Relaxed structures from a DFT study of P at the Σ11 (332)[1-10] symmetric tilt grain boundary in bcc Mo

They can include metastable forms and reference structures, such as a clean host or a free molecule. Learned potentials proposed many of the starting structures, and made any amorphous part.

A slab (Mo152P), relaxed in r2SCAN with the first 24 atoms held:
153
Lattice="8.9117 5.225 0 -8.9117 5.225 0 0 0 37.54" pbc="T T F"
Mo -0.002 0.821 16.909
Mo -4.458 6.046 16.909
Mo -0.002 6.046 16.909
Mo 4.454 6.046 16.909
Mo -2.23 2.281 17.808
Mo 2.226 2.281 17.808
Mo -2.23 7.506 17.808
Mo 2.226 7.506 17.808
Mo -4.458 3.699 18.123
Mo -0.002 3.699 18.123
Mo 4.454 3.699 18.123
Mo -0.002 8.924 18.123
Mo -0.002 1.111 19.419
Mo -4.458 6.336 19.419
Mo -0.002 6.336 19.419
Mo 4.454 6.336 19.419
Mo -6.686 4.928 19.713
Mo -2.23 4.928 19.713
Mo 2.226 4.928 19.713
Mo 6.682 4.928 19.713
Mo -4.458 3.476 20.641
Mo -0.002 3.476 20.641
Mo 4.454 3.476 20.641
Mo -0.002 8.701 20.641
P -4.446 6.457 5.416
Mo 4.452 4.028 6.437
Mo -4.46 4.185 6.483
Mo 0 4.196 6.476
Mo -0.004 9.419 6.474
Mo 2.248 5.505 7.039
Mo 6.661 5.505 7.039
Mo -6.66 5.569 6.969
Mo -2.254 5.57 6.968
Mo 0.019 1.809 7.611
Mo -0.021 7.035 7.609
Mo 4.456 6.975 7.609
Mo -4.456 7.056 7.721
Mo -2.234 3.169 8.146
Mo 2.235 8.395 8.146
Mo 2.214 3.178 8.244
Mo -2.214 8.404 8.245
Mo -4.456 4.606 8.926
Mo -0.02 4.628 8.892
Mo 4.456 4.615 8.918
Mo 0.019 9.852 8.892
Mo -6.684 6.013 9.568
Mo -2.229 6.013 9.568
Mo 2.223 6.011 9.561
Mo 6.688 6.011 9.562
Mo -0.01 2.243 10.245
Mo 0.01 7.469 10.246
Mo 4.456 7.469 10.24
Mo -4.456 7.48 10.322
Mo -2.23 3.658 10.915
Mo 2.214 3.662 10.931
Mo -2.218 8.886 10.931
Mo 2.225 8.882 10.915
Mo -4.456 5.081 11.632
Mo -0.002 5.086 11.628
Mo 4.455 5.096 11.618
Mo 0.001 10.31 11.629
Mo -6.699 6.51 12.29
Mo -2.218 6.51 12.29
Mo 2.228 6.519 12.283
Mo 6.68 6.519 12.283
Mo -4.459 2.719 12.952
Mo -0.006 2.721 12.955
Mo 4.453 2.721 12.955
Mo 0.001 7.946 12.956
Mo -6.685 4.139 13.639
Mo -2.23 4.139 13.639
Mo 2.228 4.141 13.641
Mo 6.68 4.14 13.641
Mo -0.007 0.336 14.277
Mo -4.459 5.561 14.274
Mo 0 5.561 14.277
Mo 4.452 5.56 14.279
Mo -2.231 1.767 14.979
Mo 2.225 1.766 14.98
Mo -2.231 6.992 14.98
Mo 2.226 6.992 14.979
Mo -4.458 3.174 15.62
Mo -0.005 3.174 15.619
Mo 4.453 3.174 15.624
Mo -0.002 8.399 15.619
Mo -6.687 4.621 16.31
Mo -2.231 4.621 16.31
Mo 2.224 4.622 16.311
Mo 6.681 4.622 16.311
Mo -2.231 2.046 21.228
Mo 2.225 2.046 21.228
Mo -2.231 7.271 21.228
Mo 2.225 7.271 21.228
Mo -0.004 0.598 21.921
Mo -4.459 5.823 21.921
Mo -0.004 5.823 21.921
Mo 4.453 5.824 21.92
Mo -6.686 4.416 22.561
Mo -2.23 4.416 22.561
Mo 2.225 4.416 22.561
Mo 6.681 4.416 22.561
Mo -4.459 2.986 23.265
Mo -0.003 2.986 23.265
Mo 4.453 2.986 23.265
Mo -0.003 8.211 23.265
Mo -2.23 1.564 23.898
Mo 2.225 1.564 23.898
Mo -2.23 6.789 23.898
Mo 2.226 6.789 23.898
Mo -0.003 0.145 24.584
Mo -4.459 5.37 24.584
Mo -0.003 5.37 24.584
Mo 4.453 5.37 24.584
Mo -6.687 3.941 25.254
Mo -2.231 3.941 25.254
Mo 2.225 3.941 25.254
Mo 6.681 3.941 25.254
Mo -0.002 2.509 25.91
Mo -4.457 7.733 25.911
Mo -0.002 7.734 25.91
Mo 4.454 7.734 25.91
Mo -6.687 6.304 26.613
Mo -2.231 6.304 26.613
Mo 2.225 6.304 26.613
Mo 6.681 6.304 26.613
Mo -4.457 4.894 27.289
Mo -0.001 4.894 27.289
Mo 4.455 4.894 27.289
Mo -0.001 10.118 27.289
Mo -2.23 3.435 27.971
Mo 2.226 3.435 27.971
Mo -2.23 8.66 27.971
Mo 2.226 8.66 27.971
Mo -0.001 2.046 28.63
Mo -4.457 7.271 28.63
Mo -0.001 7.271 28.63
Mo 4.454 7.271 28.63
Mo -6.684 5.804 29.36
Mo -2.229 5.804 29.36
Mo 2.227 5.804 29.36
Mo 6.683 5.804 29.36
Mo -4.458 4.457 29.92
Mo -0.003 4.457 29.92
Mo 4.453 4.457 29.92
Mo -0.003 9.682 29.92
Mo -2.231 2.965 30.493
Mo 2.224 2.965 30.493
Mo -2.231 8.19 30.493
Mo 2.224 8.19 30.493
Mo -0.003 1.624 31.054
Mo -4.459 6.849 31.054
Mo -0.003 6.849 31.054
Mo 4.453 6.849 31.054
